Relaxed surfaces of Zr15VO32 (P1)

Miller indices refer to the conventional cell with roughly a = 5.3 Å, b = 10.4 Å, c = 10.8 Å, alpha = 99.6°, beta = 90.1°, gamma = 90.2°. A slab's termination, or an adsorbate's site, needn't be the most stable one. Unless it was free, the lattice is the bulk crystal's, which may come from another functional.

A (1-22) slab (96 O, 3 V and 45 Zr atoms, net moment 3 μB), relaxed in r2SCAN+U with the first 48 atoms held:
144
Lattice="13.6443 0 0 -6.3585 13.0457 0 0 0 23.8144" pbc="T T F"
O -0.084 3.861 9.406
O -3.285 10.329 9.404
O 3.538 10.367 9.446
O 6.726 3.75 9.494
O 10.921 4.742 9.684
O 3.865 4.515 9.817
O 0.738 11.096 9.833
O 7.516 11.051 9.777
O 1.548 1.389 9.935
O -1.615 7.919 9.941
O 8.356 1.391 9.996
O 5.22 7.886 9.971
Zr 1.829 3.606 10.311
Zr -1.321 10.145 10.335
Zr 5.463 10.173 10.344
V 8.431 3.651 10.367
Zr -0.007 0.031 10.563
Zr 6.878 0.013 10.616
O 8.543 5.389 10.56
O 1.705 5.629 10.567
Zr 3.651 6.527 10.6
Zr -3.09 6.558 10.552
O -1.474 12.134 10.61
O 5.331 12.175 10.558
Zr 3.537 0.642 10.735
O 12.334 1.63 10.667
Zr 0.391 7.21 10.722
Zr 7.173 7.169 10.739
O 9.116 8.028 10.734
O 2.347 8.116 10.747
Zr 10.327 0.758 10.779
O 5.502 1.546 10.792
Zr -1.477 3.631 10.939
Zr 5.329 3.556 11.026
Zr -4.625 10.08 10.965
Zr 2.204 10.143 11.048
O -4.34 12.304 11.334
O 10.092 2.814 11.387
O -1.118 5.849 11.403
O 5.668 5.766 11.364
O 3.327 2.643 11.52
O 0.164 9.196 11.53
O 6.984 9.16 11.473
O 2.479 12.37 11.513
O 7.342 3.253 11.868
O 0.491 3.381 11.868
O -2.694 9.84 11.873
O 4.136 9.888 11.891
O 0.066 7.87 6.243
O 3.256 1.308 6.264
O 10.038 1.355 6.303
O 7.324 7.747 6.322
O 7.1 2.133 6.749
O 0.259 2.166 6.697
O 8.59 5.066 6.676
O 3.986 8.638 6.713
O -2.938 8.742 6.701
O 1.833 5.477 6.767
O 5.413 11.936 6.777
O -1.342 11.977 6.766
Zr 1.815 7.678 7.134
Zr 5.013 1.17 7.161
Zr 11.789 1.184 7.164
O -4.493 12.15 7.238
O 4.901 3.258 7.293
O 11.733 3.26 7.321
O -1.318 5.671 7.255
O 5.581 5.668 7.332
V 8.649 7.9 7.32
O 1.769 9.767 7.285
O 2.365 12.165 7.34
Zr 7.02 4.044 7.444
Zr 0.088 4.084 7.417
Zr -3.038 10.618 7.424
Zr 3.781 10.583 7.439
O 8.561 9.758 7.469
Zr -1.362 7.69 7.624
Zr 1.84 1.165 7.657
Zr 3.592 4.767 7.686
Zr 10.334 4.769 7.677
Zr 0.422 11.312 7.694
Zr 7.206 11.31 7.689
Zr 8.67 1.165 7.767
Zr 5.479 7.644 7.807
O 2.105 3.357 8.216
O 10.102 6.795 8.286
O 5.748 9.843 8.25
O -1.052 9.89 8.256
O 6.618 0.208 8.426
O 13.441 0.206 8.365
O 3.492 6.746 8.411
O 8.937 3.343 8.477
O 3.772 0.909 8.724
O 10.592 0.899 8.735
O 0.589 7.447 8.699
O 7.426 7.45 8.751
O 3.446 6.225 12.61
O 10.245 6.21 12.558
O 7.1 12.779 12.576
O 0.263 12.728 12.656
O 10.85 0.634 12.796
O 0.631 7.004 12.949
O 7.405 6.981 12.914
O 3.79 0.432 12.955
O 5.134 3.807 13.101
O -1.698 3.856 13.052
O -4.902 10.351 13.062
O 1.911 10.379 13.11
Zr 3.639 2.397 13.645
Zr 10.521 2.455 13.578
Zr -1.435 6.035 13.614
Zr 5.368 6.053 13.644
Zr 7.248 8.946 13.617
Zr -4.659 12.539 13.631
V 1.986 12.607 13.645
Zr 0.478 8.943 13.659
O 8.53 1.343 13.869
Zr 0.285 3.131 13.868
Zr 7.092 3.076 13.863
Zr -2.927 9.621 13.878
Zr 3.875 9.772 13.898
O 1.689 1.553 13.98
O 2.326 3.939 14.038
O -1.513 8.062 14.009
O 5.306 8.107 13.974
O -0.9 10.449 14.035
O 5.9 10.509 14.046
O 9.076 3.822 14.093
Zr 9.034 5.997 14.137
Zr 5.822 12.622 14.121
Zr 2.221 6.04 14.19
Zr -1.01 12.515 14.182
O 3.688 11.76 14.43
O 9.032 8.244 14.524
O 5.445 1.707 14.566
O 12.267 1.816 14.585
O 6.959 5.015 14.565
O 0.143 5.052 14.603
O 2.244 8.299 14.581
O -3.064 11.537 14.62
O 10.773 5.838 15.02
O 0.848 12.292 15.01
O -6.046 12.427 15.031
O 3.986 5.897 15.072

A (1-22) slab (96 O, 3 V and 45 Zr atoms, net moment 3 μB), relaxed in r2SCAN+U with the first 48 atoms held:
144
Lattice="13.6443 0 0 -6.3585 13.0457 0 0 0 23.8144" pbc="T T F"
O 0.066 7.87 6.243
O 3.256 1.308 6.264
O 10.038 1.355 6.303
O 7.324 7.747 6.322
O 7.1 2.133 6.749
O 0.259 2.166 6.696
O 8.59 5.066 6.675
O 3.986 8.638 6.713
O -2.938 8.742 6.7
O 1.833 5.477 6.766
O 5.413 11.936 6.777
O -1.342 11.977 6.765
Zr 1.815 7.678 7.134
Zr 5.013 1.17 7.16
Zr 11.789 1.184 7.164
O -4.493 12.15 7.237
O 4.901 3.258 7.293
O 11.733 3.26 7.321
O -1.318 5.671 7.254
O 5.581 5.668 7.331
V 8.649 7.9 7.32
O 1.769 9.767 7.285
O 2.365 12.165 7.34
Zr 7.02 4.044 7.444
Zr 0.088 4.084 7.416
Zr -3.038 10.618 7.423
Zr 3.781 10.583 7.439
O 8.561 9.758 7.468
Zr -1.362 7.69 7.623
Zr 1.84 1.165 7.657
Zr 3.592 4.767 7.686
Zr 10.334 4.769 7.676
Zr 0.422 11.312 7.694
Zr 7.206 11.31 7.688
Zr 8.67 1.165 7.766
Zr 5.479 7.644 7.806
O 2.105 3.357 8.216
O 5.748 9.843 8.25
O 10.102 6.795 8.286
O -1.052 9.89 8.255
O 6.618 0.208 8.425
O 13.441 0.206 8.365
O 3.492 6.746 8.411
O 8.937 3.343 8.477
O 3.772 0.909 8.724
O 10.592 0.899 8.735
O 0.589 7.447 8.699
O 7.426 7.45 8.751
O -0.088 3.914 9.398
O -3.276 10.423 9.428
O 3.535 10.379 9.425
O 6.712 3.804 9.484
O 10.901 4.716 9.69
O 3.859 4.499 9.792
O 0.687 11.042 9.793
O 7.495 11.054 9.792
O 1.579 1.411 9.941
O -1.604 7.914 9.914
O 8.348 1.441 10.019
O 5.242 7.897 9.967
Zr 1.824 3.587 10.307
Zr -1.336 10.124 10.319
Zr 5.475 10.173 10.331
V 8.421 3.624 10.364
Zr 0.004 0.087 10.539
O 1.706 5.622 10.547
Zr -3.092 6.583 10.508
O 5.324 12.157 10.526
Zr 6.882 0.059 10.594
O 8.521 5.371 10.565
Zr 3.662 6.568 10.581
O -1.478 12.117 10.617
O 12.336 1.655 10.684
O 9.114 8.069 10.749
Zr 3.513 0.612 10.752
Zr 10.288 0.71 10.774
O 5.483 1.575 10.811
Zr 7.16 7.141 10.765
Zr 0.369 7.161 10.757
O 2.344 8.13 10.796
Zr 5.343 3.589 11.043
Zr -1.492 3.657 10.961
Zr -4.636 10.125 10.995
Zr 2.196 10.192 11.032
O -4.381 12.317 11.339
O 2.443 12.325 11.327
O 10.103 2.813 11.438
O 5.627 5.776 11.367
O -1.167 5.858 11.41
O 6.968 9.201 11.543
O 3.32 2.674 11.574
O 0.167 9.223 11.558
O 0.502 3.343 11.911
O 7.325 3.254 11.912
O -2.687 9.801 11.926
O 4.141 9.863 11.932
O 10.234 6.243 12.539
O 3.432 6.194 12.602
O 7.072 12.773 12.561
O 0.271 12.777 12.658
O 10.79 0.58 12.768
O 3.769 0.433 12.925
O 0.608 7.003 12.941
O 7.395 6.982 12.91
O 5.137 3.803 13.139
O -1.71 3.864 13.075
O -4.907 10.377 13.085
O 1.912 10.465 13.138
Zr 10.45 2.418 13.565
Zr -1.469 6.039 13.636
Zr 0.459 8.97 13.645
Zr 7.237 8.96 13.637
Zr 3.611 2.425 13.656
Zr 5.354 6.028 13.68
Zr -4.707 12.546 13.652
V 1.964 12.467 13.798
Zr 7.137 3.047 13.892
Zr 0.248 3.131 13.89
Zr -2.931 9.625 13.909
Zr 3.892 9.74 13.905
O 8.535 1.41 13.953
O 1.672 1.554 13.985
O 9.085 3.881 14.05
O -1.498 8.089 14.032
O 5.303 8.092 13.993
O 2.307 3.94 14.093
Zr 9.014 6.008 14.115
O -0.869 10.494 14.108
O 5.892 10.5 14.102
Zr -1.093 12.573 14.095
Zr 5.792 12.634 14.113
Zr 2.202 6.04 14.173
O 2.241 8.318 14.54
O 9.03 8.269 14.527
O 3.704 11.769 14.457
O 5.384 1.646 14.594
O 12.228 1.776 14.559
O 6.96 5.024 14.591
O 0.124 5.064 14.609
O -3.065 11.573 14.599
O 10.753 5.879 15.027
O 7.57 12.437 15.042
O 3.96 5.913 15.085
O 0.896 12.349 15.061

A (1-22) slab with O added as an adsorbate (97 O, 3 V and 45 Zr atoms, net moment 3 μB), relaxed in r2SCAN+U with the first 48 atoms held:
145
Lattice="13.6443 0 0 -6.3585 13.0457 0 0 0 23.8144" pbc="T T F"
O 3.986 5.897 6.243
O 10.773 5.838 6.294
O 0.848 12.292 6.305
O -6.046 12.427 6.284
O 5.445 1.707 6.749
O 12.267 1.816 6.729
O 0.143 5.052 6.711
O 2.244 8.299 6.733
O -3.064 11.537 6.695
O 6.959 5.015 6.75
O 9.032 8.244 6.79
O 3.688 11.76 6.884
Zr 2.221 6.04 7.125
Zr -1.01 12.515 7.133
O 9.076 3.822 7.221
Zr 9.034 5.997 7.178
Zr 5.822 12.622 7.193
O 1.689 1.553 7.335
O 2.326 3.939 7.277
O -1.513 8.062 7.306
O 5.306 8.107 7.341
O -0.9 10.449 7.28
O 5.9 10.509 7.269
O 8.53 1.343 7.446
Zr 0.285 3.131 7.447
Zr -2.927 9.621 7.437
Zr 3.875 9.772 7.417
Zr 7.092 3.076 7.452
Zr 3.639 2.397 7.67
Zr 10.521 2.455 7.736
Zr -1.435 6.035 7.701
Zr 5.368 6.053 7.67
Zr 0.478 8.943 7.656
Zr 7.248 8.946 7.698
Zr -4.659 12.539 7.684
V 1.986 12.607 7.669
O 5.134 3.807 8.214
O 1.911 10.379 8.205
O -1.698 3.856 8.263
O -4.902 10.351 8.253
O 3.79 0.432 8.36
O 0.631 7.004 8.366
O 7.405 6.981 8.401
O 10.85 0.634 8.519
O 3.446 6.225 8.705
O 0.263 12.728 8.658
O 7.1 12.779 8.739
O 10.245 6.21 8.757
O 7.334 3.243 9.423
O 0.518 3.343 9.432
O -2.683 9.784 9.426
O 4.143 9.867 9.404
O 3.343 2.66 9.765
O 0.169 9.208 9.779
O 6.973 9.18 9.791
O 10.124 2.818 9.882
O -1.147 5.858 9.903
O 2.452 12.341 9.917
O 5.633 5.768 9.954
O -4.36 12.302 9.974
Zr 5.349 3.573 10.294
Zr -4.636 10.101 10.322
Zr 2.19 10.172 10.286
Zr -1.464 3.644 10.372
Zr 10.313 0.722 10.534
O 5.507 1.561 10.506
Zr 7.162 7.126 10.545
O 2.359 8.124 10.525
Zr 3.537 0.595 10.569
O 12.356 1.648 10.63
Zr 0.385 7.161 10.555
O 9.112 8.044 10.564
Zr 6.893 0.049 10.747
O 8.548 5.346 10.737
Zr 3.669 6.563 10.729
O -1.458 12.099 10.715
Zr 0.03 0.083 10.769
O 1.723 5.613 10.778
Zr -3.069 6.581 10.801
O 5.324 12.162 10.786
Zr 1.843 3.564 11.029
V 8.438 3.615 10.96
Zr -1.315 10.113 11.034
Zr 5.466 10.169 10.982
O 8.373 1.438 11.299
O 5.251 7.895 11.35
O 1.599 1.403 11.368
O -1.573 7.91 11.411
O 3.869 4.49 11.543
O 7.49 11.054 11.507
O 10.936 4.703 11.623
O 0.714 11.032 11.562
O 6.724 3.827 11.85
O -0.065 3.907 11.944
O -3.28 10.406 11.874
O 3.539 10.375 11.91
O 3.785 0.886 12.602
O 10.614 0.965 12.569
O 7.411 7.309 12.562
O 0.621 7.49 12.605
O 6.62 0.23 12.872
O 13.473 0.196 12.933
O 8.957 3.363 12.872
O 3.507 6.75 12.899
O 10.142 6.782 12.942
O 2.118 3.324 13.137
O 5.757 9.824 13.081
O -1.108 9.897 13.145
Zr 5.47 7.641 13.519
Zr 8.708 1.204 13.579
Zr 3.601 4.762 13.634
Zr 10.373 4.787 13.611
Zr 7.203 11.297 13.603
Zr 1.91 1.141 13.699
Zr -1.32 7.69 13.71
O 8.532 9.642 13.709
Zr 0.46 11.333 13.698
Zr 0.117 4.073 13.923
Zr 7.035 4.114 13.868
Zr -3.184 10.475 13.866
Zr 3.791 10.593 13.891
O 2.407 12.19 13.916
O 4.932 3.268 14.03
O 11.753 3.27 14.031
V 8.595 7.755 13.998
Zr 11.828 1.197 14.141
O -1.296 5.675 14.055
O 5.552 5.676 14.054
O 1.769 9.8 14.095
O -4.525 12.076 14.149
Zr 5.093 1.217 14.19
Zr 1.837 7.685 14.172
O 8.596 5.272 14.541
O 1.838 5.485 14.538
O 5.434 11.943 14.517
O -1.501 11.992 14.489
O 0.274 2.135 14.619
O 7.159 2.212 14.564
O -3.001 8.634 14.635
O 3.967 8.63 14.602
O 10.076 1.345 15.025
O 7.245 7.763 14.983
O 3.296 1.311 15.074
O 0.093 7.859 15.087
O -0.432 12.519 15.354

A (1-22) slab with O added as an adsorbate (97 O, 3 V and 45 Zr atoms, net moment 1 μB), relaxed in r2SCAN+U with the first 48 atoms held:
145
Lattice="13.6443 0 0 -6.3585 13.0457 0 0 0 23.8144" pbc="T T F"
O 3.986 5.897 6.243
O 10.773 5.838 6.294
O 0.848 12.292 6.305
O -6.046 12.427 6.284
O 5.445 1.707 6.749
O 12.267 1.816 6.729
O 0.143 5.052 6.711
O 2.244 8.299 6.733
O -3.064 11.537 6.695
O 6.959 5.015 6.75
O 9.032 8.244 6.79
O 3.688 11.76 6.884
Zr 2.221 6.04 7.125
Zr -1.01 12.515 7.133
O 9.076 3.822 7.221
Zr 9.034 5.997 7.178
Zr 5.822 12.622 7.193
O 1.689 1.553 7.335
O 2.326 3.939 7.277
O -1.513 8.062 7.306
O 5.306 8.107 7.341
O -0.9 10.449 7.28
O 5.9 10.509 7.269
O 8.53 1.343 7.446
Zr 0.285 3.131 7.447
Zr -2.927 9.621 7.437
Zr 3.875 9.772 7.417
Zr 7.092 3.076 7.452
Zr 3.639 2.397 7.67
Zr 10.521 2.455 7.736
Zr -1.435 6.035 7.701
Zr 5.368 6.053 7.67
Zr 0.478 8.943 7.656
Zr 7.248 8.946 7.698
Zr -4.659 12.539 7.684
V 1.986 12.607 7.669
O 5.134 3.807 8.214
O 1.911 10.379 8.205
O -1.698 3.856 8.263
O -4.902 10.351 8.253
O 3.79 0.432 8.36
O 0.631 7.004 8.366
O 7.405 6.981 8.401
O 10.85 0.634 8.519
O 3.446 6.225 8.705
O 0.263 12.728 8.658
O 7.1 12.779 8.739
O 10.245 6.21 8.757
O 7.343 3.192 9.409
O 0.504 3.333 9.426
O -2.695 9.766 9.406
O 4.145 9.887 9.377
O 2.437 12.431 9.629
O 3.332 2.647 9.749
O 0.187 9.21 9.756
O 6.977 9.19 9.792
O 10.131 2.811 9.879
O -1.147 5.844 9.906
O 5.631 5.753 9.966
O -4.368 12.301 9.964
Zr 5.339 3.582 10.294
Zr 2.214 10.138 10.279
Zr -1.48 3.671 10.386
Zr -4.616 10.094 10.357
Zr 10.363 0.733 10.544
O 5.489 1.561 10.511
O 2.359 8.135 10.53
Zr 3.516 0.591 10.557
O 12.357 1.652 10.644
Zr 7.149 7.133 10.599
Zr 0.37 7.158 10.567
O 9.093 8.045 10.598
Zr 6.897 0.099 10.747
O 8.535 5.338 10.716
Zr 3.668 6.546 10.733
O -1.452 12.116 10.66
O 5.348 12.16 10.746
Zr 0.031 0.068 10.788
O 1.715 5.611 10.751
Zr -3.065 6.617 10.851
Zr 1.824 3.568 11.026
V 8.448 3.636 10.966
Zr -1.316 10.132 10.961
Zr 5.492 10.165 10.99
O 8.436 1.343 11.305
O 5.217 7.92 11.301
O 1.586 1.397 11.36
O -1.564 7.928 11.363
O 3.85 4.469 11.522
O 7.515 11.028 11.548
O 0.789 11.124 11.461
O 10.906 4.723 11.635
O 6.724 3.785 11.823
O -0.078 3.936 11.934
O -3.252 10.412 11.885
O 3.542 10.462 11.868
O 3.756 0.806 12.588
O 10.641 0.908 12.585
O 7.351 7.184 12.6
O 0.61 7.471 12.596
O 8.95 3.327 12.833
O 6.637 0.244 12.854
O 13.486 0.162 12.947
O 3.468 6.708 12.867
O 10.21 6.843 13
O 5.745 9.822 13.047
O -0.964 9.937 12.967
O 2.09 3.294 13.116
Zr 5.43 7.608 13.508
Zr 8.732 1.204 13.596
Zr 3.573 4.73 13.635
Zr 10.348 4.849 13.646
Zr 0.473 11.323 13.59
Zr 1.852 1.125 13.691
Zr 7.254 11.236 13.657
Zr -1.289 7.734 13.755
Zr 6.978 4.049 13.86
Zr 0.08 4.093 13.927
O 8.64 9.581 13.924
Zr 3.795 10.595 13.88
Zr -2.907 10.662 13.911
O 4.88 3.19 13.957
O 11.73 3.27 13.98
O 1.774 9.794 13.993
O 2.398 12.195 13.974
Zr 5.027 1.151 14.136
O 5.485 5.605 14.052
O -1.308 5.677 14.119
O -4.512 12.088 14.137
Zr 11.849 1.197 14.153
Zr 1.864 7.682 14.155
V 8.412 7.806 14.294
O 8.518 5.126 14.535
O 1.825 5.448 14.529
O 5.475 11.909 14.531
O -1.276 11.998 14.541
O 0.241 2.132 14.622
O 7.116 2.138 14.571
O 3.909 8.64 14.559
O -2.45 9.026 14.776
O 10.094 1.353 15.035
O 6.823 7.925 14.972
O 3.267 1.267 15.057
O 0.173 7.828 15.104
O 9.302 7.462 15.551

A (1-22) slab with O added as an adsorbate (97 O, 3 V and 45 Zr atoms, net moment 1 μB), relaxed in r2SCAN+U with the first 48 atoms held:
145
Lattice="13.6443 0 0 -6.3585 13.0457 0 0 0 23.8144" pbc="T T F"
O 3.986 5.897 6.243
O 10.773 5.838 6.294
O 0.848 12.292 6.305
O -6.046 12.427 6.284
O 5.445 1.707 6.749
O 12.267 1.816 6.729
O 0.143 5.052 6.711
O 2.244 8.299 6.733
O -3.064 11.537 6.695
O 6.959 5.015 6.75
O 9.032 8.244 6.79
O 3.688 11.76 6.884
Zr 2.221 6.04 7.125
Zr -1.01 12.515 7.133
O 9.076 3.822 7.221
Zr 9.034 5.997 7.178
Zr 5.822 12.622 7.193
O 1.689 1.553 7.335
O 2.326 3.939 7.277
O -1.513 8.062 7.306
O 5.306 8.107 7.341
O -0.9 10.449 7.28
O 5.9 10.509 7.269
O 8.53 1.343 7.446
Zr 0.285 3.131 7.447
Zr -2.927 9.621 7.437
Zr 3.875 9.772 7.417
Zr 7.092 3.076 7.452
Zr 3.639 2.397 7.67
Zr 10.521 2.455 7.736
Zr -1.435 6.035 7.701
Zr 5.368 6.053 7.67
Zr 0.478 8.943 7.656
Zr 7.248 8.946 7.698
Zr -4.659 12.539 7.684
V 1.986 12.607 7.669
O 5.134 3.807 8.214
O 1.911 10.379 8.205
O -1.698 3.856 8.263
O -4.902 10.351 8.253
O 3.79 0.432 8.36
O 0.631 7.004 8.366
O 7.405 6.981 8.401
O 10.85 0.634 8.519
O 3.446 6.225 8.705
O 0.263 12.728 8.658
O 7.1 12.779 8.739
O 10.245 6.21 8.757
O 7.359 3.238 9.448
O 0.517 3.334 9.429
O -2.708 9.763 9.418
O 4.147 9.851 9.402
O 3.338 2.658 9.754
O 0.195 9.211 9.756
O 6.978 9.172 9.81
O 2.466 12.332 9.849
O 10.026 2.845 9.906
O -1.125 5.852 9.894
O 5.65 5.761 9.973
O -4.374 12.295 9.975
Zr 5.358 3.572 10.299
Zr 2.201 10.165 10.268
Zr -1.44 3.672 10.389
Zr -4.623 10.1 10.356
Zr 3.514 0.594 10.539
Zr 10.301 0.671 10.534
O 5.493 1.563 10.51
O 12.314 1.661 10.632
Zr 7.161 7.137 10.597
Zr 0.393 7.17 10.559
O 9.085 8.023 10.621
O 2.364 8.124 10.554
Zr 6.881 0.046 10.714
O 8.547 5.293 10.73
O 1.734 5.605 10.749
Zr 3.663 6.544 10.726
O -1.482 12.113 10.689
Zr 0.013 0.08 10.771
Zr -3.012 6.627 10.83
O 5.338 12.153 10.751
Zr 1.844 3.567 11.022
V 8.55 3.591 10.954
Zr -1.323 10.118 10.965
Zr 5.469 10.165 10.99
O 8.37 1.355 11.29
O 5.25 7.894 11.341
O -1.537 7.954 11.322
O 1.573 1.402 11.353
O 3.872 4.47 11.545
O 0.726 11.068 11.488
O 10.948 4.727 11.596
O 7.497 11.038 11.55
O 6.76 3.782 11.834
O -0.056 3.955 11.928
O -3.281 10.385 11.903
O 3.53 10.437 11.897
O 10.58 0.844 12.569
O 3.748 0.861 12.579
O 9.083 3.294 12.578
O 0.572 7.431 12.614
O 7.378 7.227 12.704
O 6.619 0.199 12.86
O 13.442 0.199 12.931
O 3.442 6.719 12.88
O -3.274 6.806 12.938
O -1.015 9.91 12.997
O 2.084 3.304 13.123
O 5.721 9.834 13.064
Zr 5.335 7.642 13.519
Zr 8.683 1.132 13.564
Zr 10.418 4.865 13.628
Zr 0.422 11.297 13.596
Zr 7.205 11.292 13.645
Zr 1.838 1.139 13.689
Zr 3.538 4.74 13.651
Zr -1.34 7.728 13.753
O 11.729 3.25 13.87
Zr 0.086 4.086 13.93
Zr 6.869 4.069 13.862
Zr 3.758 10.598 13.887
Zr -2.945 10.655 13.922
O 8.588 9.675 14.008
O 1.741 9.787 13.997
O 2.354 12.182 14.025
Zr 5.005 1.138 14.122
Zr 11.806 1.199 14.125
O 4.836 3.215 14.05
O 5.463 5.637 14.081
O -4.539 12.122 14.1
O -1.299 5.649 14.209
Zr 1.805 7.682 14.174
V 8.19 7.947 14.293
O 7.085 2.136 14.474
O 8.585 4.794 14.504
O 5.434 11.947 14.53
O -1.328 11.996 14.542
O 0.223 2.142 14.634
O 1.806 5.446 14.551
O 3.86 8.648 14.582
O -2.526 8.998 14.779
O 10.049 1.386 14.993
O 3.25 1.254 15.056
O 0.126 7.839 15.119
O 6.661 8.057 15.051
O 9.15 7.269 15.357

A (1-22) slab with O2H added as an adsorbate (1 H, 98 O, 3 V and 45 Zr atoms, net moment 2 μB), relaxed in r2SCAN+U with the first 48 atoms held:
147
Lattice="13.6443 0 0 -6.3585 13.0457 0 0 0 23.8144" pbc="T T F"
O 3.986 5.897 6.243
O 10.773 5.838 6.294
O 0.848 12.292 6.305
O -6.046 12.427 6.284
O 5.445 1.707 6.749
O 12.267 1.816 6.729
O 0.143 5.052 6.711
O 2.244 8.299 6.733
O -3.064 11.537 6.695
O 6.959 5.015 6.75
O 9.032 8.244 6.79
O 3.688 11.76 6.884
Zr 2.221 6.04 7.125
Zr -1.01 12.515 7.133
O 9.076 3.822 7.221
Zr 9.034 5.997 7.178
Zr 5.822 12.622 7.193
O 1.689 1.553 7.335
O 2.326 3.939 7.277
O -1.513 8.062 7.306
O 5.306 8.107 7.341
O -0.9 10.449 7.28
O 5.9 10.509 7.269
O 8.53 1.343 7.446
Zr 0.285 3.131 7.447
Zr -2.927 9.621 7.437
Zr 3.875 9.772 7.417
Zr 7.092 3.076 7.452
Zr 3.639 2.397 7.67
Zr 10.521 2.455 7.736
Zr -1.435 6.035 7.701
Zr 5.368 6.053 7.67
Zr 0.478 8.943 7.656
Zr 7.248 8.946 7.698
Zr -4.659 12.539 7.684
V 1.986 12.607 7.669
O 5.134 3.807 8.214
O 1.911 10.379 8.205
O -1.698 3.856 8.263
O -4.902 10.351 8.253
O 3.79 0.432 8.36
O 0.631 7.004 8.366
O 7.405 6.981 8.401
O 10.85 0.634 8.519
O 3.446 6.225 8.705
O 0.263 12.728 8.658
O 7.1 12.779 8.739
O 10.245 6.21 8.757
O 0.504 3.334 9.43
O -2.7 9.789 9.416
O 4.153 9.874 9.404
O 7.383 3.275 9.456
O 3.328 2.651 9.757
O 0.187 9.221 9.756
O 6.979 9.182 9.797
O 10.105 2.828 9.889
O -1.152 5.832 9.913
O 5.629 5.766 9.939
O 2.466 12.358 9.878
O -4.372 12.296 9.98
Zr 5.352 3.591 10.295
Zr 2.207 10.171 10.271
Zr -1.479 3.661 10.384
Zr -4.626 10.095 10.355
Zr 3.518 0.593 10.536
Zr 10.329 0.697 10.535
O 5.503 1.577 10.505
Zr 0.375 7.17 10.543
O 2.36 8.126 10.5
O 12.351 1.642 10.629
Zr 7.211 7.062 10.569
O 9.105 8.055 10.594
Zr 6.9 0.075 10.722
Zr 3.653 6.555 10.711
O -1.459 12.126 10.697
Zr 0.013 0.062 10.78
O 8.548 5.445 10.81
O 1.703 5.606 10.772
Zr -3.091 6.579 10.817
O 5.339 12.142 10.794
Zr 1.822 3.559 11.016
V 8.514 3.559 11.01
Zr -1.324 10.128 10.957
Zr 5.483 10.134 10.992
O 8.396 1.43 11.302
O -1.549 7.935 11.329
O 5.238 7.877 11.336
O 1.574 1.388 11.367
O 3.845 4.483 11.524
O 0.742 11.089 11.496
O 7.504 11.006 11.571
O 10.894 4.696 11.656
O 6.694 3.873 11.829
O -0.086 3.896 11.934
O -3.272 10.385 11.92
O 3.536 10.384 11.912
O 3.745 0.834 12.582
O 10.61 0.973 12.575
O 0.628 7.539 12.578
O 7.355 7.34 12.68
O 8.92 3.39 12.834
O 6.638 0.253 12.876
O 3.434 6.739 12.872
O 13.478 0.154 12.96
O -3.328 6.895 12.973
O -0.994 9.921 12.991
O 2.085 3.283 13.121
O 5.734 9.794 13.093
Zr 5.308 7.634 13.482
Zr 8.694 1.208 13.586
Zr 3.538 4.74 13.618
Zr -1.309 7.757 13.63
Zr 0.455 11.322 13.589
Zr 1.827 1.103 13.671
Zr 10.378 4.959 13.664
Zr 7.219 11.231 13.654
Zr 6.911 4.098 13.812
Zr 0.084 4.087 13.915
Zr -2.901 10.631 13.93
Zr 3.771 10.607 13.894
O 2.391 12.209 13.941
O 4.86 3.215 13.977
O 11.699 3.315 14.044
O 5.445 5.644 14.041
O -1.241 5.694 14.012
O 8.532 9.421 13.998
Zr 5.002 1.159 14.118
Zr 11.815 1.231 14.145
O 1.751 9.822 14.097
O -4.53 12.015 14.137
Zr 1.806 7.696 14.182
O 8.392 5.436 14.272
V 8.217 7.682 14.276
O 1.802 5.45 14.525
O 5.447 11.92 14.52
O -1.31 11.987 14.53
O 0.224 2.119 14.609
O 7.118 2.198 14.552
O 3.886 8.637 14.6
O -2.497 8.959 14.785
O 3.245 1.236 15.046
O 10.062 1.353 15.033
O 0.105 7.81 15.088
O 6.775 7.827 15.075
O 10.328 6.394 15.741
O 9.252 7.317 15.756
H -2.58 7.005 15.945
